Relaxed point defects in LaNiZn (P-62m)

Each is one defect in a periodic cell, named by the atoms that it adds and removes. Nearby atoms may have rearranged, and its site needn't be the most stable one. Unless it was free, the lattice is the bulk crystal's, which may come from another functional.

One interstitial H atom (HLa6Ni6Zn6), relaxed in r2SCAN with the lattice free:
19
Lattice="-3.5928 -6.2957 0 7.2487 -0.0363 0 0 0 7.8083" pbc="T T T"
Ni 0.037 -4.133 1.949
Ni 3.637 -2.054 1.949
Zn 2.065 -6.278 1.951
Zn 4.48 -4.883 1.951
Zn 0.858 -1.398 2.017
Ni 3.68 -6.286 3.901
La -0.521 -6.236 3.901
La 2.145 -3.627 3.901
La 5.737 -2.623 3.901
Zn 0.858 -1.398 5.785
Zn 2.065 -6.278 5.851
Zn 4.48 -4.883 5.851
Ni 0.037 -4.133 5.853
Ni 3.637 -2.054 5.853
La -0.518 -6.255 7.805
Ni 3.676 -6.28 7.805
La 2.154 -3.643 7.805
La 5.752 -2.635 7.805
H 0.828 -1.346 7.805
